Relaxed structures: Cmcm Sr2Ta2O7(010) on P-4m2 Si3Ge(112) [diamond structure (110)]

2 cells of Sr2Ta2O7(010) on 1 of Si3Ge(112), with [001] along [1-10]; the film is strained by −2.0% and −3.9% in the plane and +2.5% along its normal. The learned potential PET-MAD placed the film on the substrate, for up to three pairs of terminations. DFT then relaxed up to 6 Å on each side of the interface, with the rest of the substrate held and the rest of the film rigid, and the same atoms of each slab alone.

The interface (12 Ge, 4 H, 56 O, 36 Si, 16 Sr and 16 Ta atoms), relaxed in r2SCAN+rVV10:
140
Lattice="5.4703 0 0 0 7.7543 0 0 0 64" pbc="T T F"
H 3.58 1.839 7.103
H 0.528 3.796 7.089
H 3.625 5.804 7.073
H 0.485 7.722 7.116
Si 2.723 1.865 8.33
Si 1.407 3.798 8.296
Ge 2.717 5.775 8.313
Si 1.353 7.719 8.332
Si 4.115 1.853 10.217
Ge 0.006 3.818 10.225
Si 5.467 7.686 10.244
Si 4.096 5.774 10.252
Si 1.374 7.663 12.149
Ge 2.735 1.874 12.168
Si 1.366 3.836 12.191
Si 2.737 5.747 12.173
Si 4.103 1.885 14.124
Si 0 3.805 14.105
Si 4.103 5.724 14.086
Ge 0 7.682 14.105
Si 2.735 1.875 16.044
Si 1.368 3.794 16.024
Ge 2.735 5.752 16.044
Si 1.368 7.71 16.063
Si 4.103 1.865 17.963
Ge 0 3.823 17.982
Si 4.103 5.781 18.001
Si 0 7.7 17.982
Ge 2.735 1.893 19.921
Si 1.368 3.851 19.94
Si 2.735 5.77 19.921
Si 1.368 7.69 19.901
Si 4.103 5.76 21.84
Si 4.103 1.922 21.878
Si 0 3.841 21.859
Ge 0 7.718 21.859
Si 2.735 1.911 23.798
Si 1.368 3.831 23.779
Ge 2.735 5.789 23.798
Si 1.368 7.746 23.817
Ge 0.014 3.847 25.719
Si 5.423 7.728 25.69
Si 4.083 1.908 25.76
Si 4.09 5.788 25.798
Si 1.316 7.695 27.562
Si 1.371 3.869 27.681
Ge 2.712 1.861 27.765
Si 2.712 5.83 27.756
Si 5.236 3.858 29.346
Si 4.261 1.751 29.631
Si 4.213 5.941 29.619
Ge 0.325 7.701 29.678
Sr 2.196 3.838 31.181
O 3.608 1.755 31.256
O 3.593 5.928 31.26
O 0.833 2.138 32.217
O 0.829 5.537 32.218
Sr 1.995 7.715 32.306
Ta 4.68 1.954 32.958
Ta 4.676 5.725 32.955
O 4.117 3.839 33.136
O 4.696 7.717 33.104
O 2.968 1.67 34.394
O 2.967 6.011 34.394
O 0.099 1.977 34.757
O 0.097 5.704 34.756
Ta 1.73 1.893 35.812
Ta 1.728 5.787 35.811
Sr 4.447 7.717 35.887
O 1.811 3.84 35.953
Sr 4.445 3.841 35.965
O 1.615 7.718 36.062
O 0.34 1.905 37.333
O 3.073 1.899 37.336
O 0.34 5.782 37.333
O 3.073 5.776 37.336
O 4.441 3.841 38.617
O 4.441 7.718 38.617
Sr 1.708 3.841 38.814
Sr 1.708 7.718 38.814
Ta 4.443 1.903 38.855
Ta 4.443 5.78 38.855
O 0.399 1.887 40.092
O 3.021 1.92 40.094
O 0.399 5.764 40.092
O 3.021 5.797 40.094
O 1.709 3.84 41.471
O 1.709 7.717 41.471
Ta 1.707 1.901 41.767
Ta 1.707 5.778 41.767
O 0.389 1.913 43.078
O 3.027 1.89 43.078
O 0.389 5.79 43.078
O 3.027 5.767 43.078
Sr 4.443 3.839 43.338
Sr 4.443 7.717 43.338
Sr 1.708 1.902 45.256
Sr 1.708 5.779 45.256
O 0.293 3.829 45.525
O 3.126 3.853 45.521
O 0.293 7.706 45.525
O 3.126 7.73 45.521
Ta 4.442 3.843 46.833
Ta 4.442 7.72 46.833
O 4.442 1.903 47.13
O 4.442 5.78 47.13
O 3.135 3.827 48.512
O 0.285 3.857 48.51
O 0.285 7.735 48.51
O 3.135 7.704 48.512
Ta 1.709 3.841 49.748
Ta 1.709 7.718 49.748
Sr 4.444 1.903 49.786
Sr 4.444 5.781 49.786
O 1.708 1.902 49.986
O 1.708 5.779 49.986
O 0.34 3.843 51.268
O 3.073 3.838 51.272
O 0.34 7.721 51.268
O 3.073 7.715 51.272
O 4.441 1.902 52.553
O 4.441 5.779 52.553
Sr 1.71 1.902 52.771
Ta 4.444 3.841 52.783
Sr 1.71 5.779 52.771
Ta 4.444 7.718 52.783
O 0.375 3.841 54.045
O 3.03 3.842 54.032
O 0.375 7.718 54.045
O 3.03 7.72 54.032
O 1.711 1.903 55.41
O 1.711 5.78 55.41
Ta 1.716 3.843 55.788
Ta 1.716 7.72 55.788
Sr 4.455 1.903 56.406
Sr 4.455 5.781 56.406
O 0.317 3.844 56.944
O 3.122 3.844 56.937
O 0.317 7.721 56.944
O 3.122 7.721 56.937

The strained slab of Cmcm Sr2Ta2O7(010) alone (56 O, 16 Sr and 16 Ta atoms), relaxed in r2SCAN+rVV10:
88
Lattice="5.4703 0 0 0 7.7543 0 0 0 40.32" pbc="T T F"
Sr 1.237 3.843 7.391
O 0.077 1.71 7.527
O 0.078 5.977 7.527
O 2.784 2.102 7.885
O 2.783 5.584 7.885
Sr 1.557 7.721 8.424
Ta 4.311 1.928 8.86
Ta 4.311 5.759 8.859
O 4.761 3.844 9.173
O 4.084 7.721 9.206
O 0.402 1.659 10.456
O 0.402 6.025 10.456
O 3.232 2.02 10.702
O 3.231 5.667 10.701
Ta 1.701 1.899 11.805
Ta 1.701 5.787 11.805
Sr 4.446 3.844 11.901
Sr 4.434 7.72 11.852
O 1.563 3.843 11.986
O 1.806 7.72 12.07
O 0.338 1.906 13.332
O 3.072 1.9 13.336
O 0.338 5.784 13.332
O 3.072 5.777 13.336
O 4.44 3.842 14.616
O 4.44 7.719 14.616
Sr 1.707 3.843 14.813
Sr 1.707 7.72 14.813
Ta 4.442 1.904 14.854
Ta 4.442 5.781 14.854
O 0.397 1.888 16.092
O 3.019 1.921 16.094
O 0.397 5.765 16.092
O 3.019 5.799 16.094
O 1.707 3.841 17.471
O 1.707 7.718 17.471
Ta 1.705 1.902 17.767
Ta 1.705 5.78 17.767
O 0.387 1.914 19.078
O 3.025 1.892 19.077
O 0.387 5.791 19.078
O 3.025 5.769 19.077
Sr 4.442 3.841 19.338
Sr 4.442 7.718 19.338
Sr 1.707 1.903 21.256
Sr 1.707 5.78 21.256
O 0.291 3.831 21.524
O 3.124 3.855 21.52
O 0.291 7.708 21.524
O 3.124 7.732 21.52
Ta 4.441 3.844 22.832
Ta 4.441 7.721 22.832
O 4.441 1.904 23.13
O 4.441 5.781 23.13
O 3.133 3.828 24.512
O 0.284 3.859 24.509
O 0.284 7.736 24.509
O 3.133 7.706 24.512
Ta 1.707 3.842 25.748
Ta 1.707 7.719 25.748
Sr 4.442 1.905 25.786
Sr 4.442 5.782 25.786
O 1.707 1.904 25.986
O 1.707 5.781 25.986
O 0.338 3.845 27.268
O 3.072 3.839 27.272
O 0.338 7.722 27.268
O 3.072 7.716 27.272
O 4.44 1.903 28.552
O 4.44 5.781 28.552
Sr 1.708 1.903 28.77
Ta 4.442 3.842 28.782
Sr 1.708 5.781 28.77
Ta 4.442 7.72 28.782
O 0.373 3.842 30.044
O 3.028 3.844 30.031
O 0.373 7.719 30.044
O 3.028 7.721 30.031
O 1.709 1.905 31.409
O 1.709 5.782 31.409
Ta 1.714 3.845 31.788
Ta 1.714 7.722 31.788
Sr 4.454 1.905 32.405
Sr 4.454 5.782 32.405
O 0.315 3.845 32.944
O 3.12 3.846 32.937
O 0.315 7.723 32.944
O 3.12 7.723 32.937
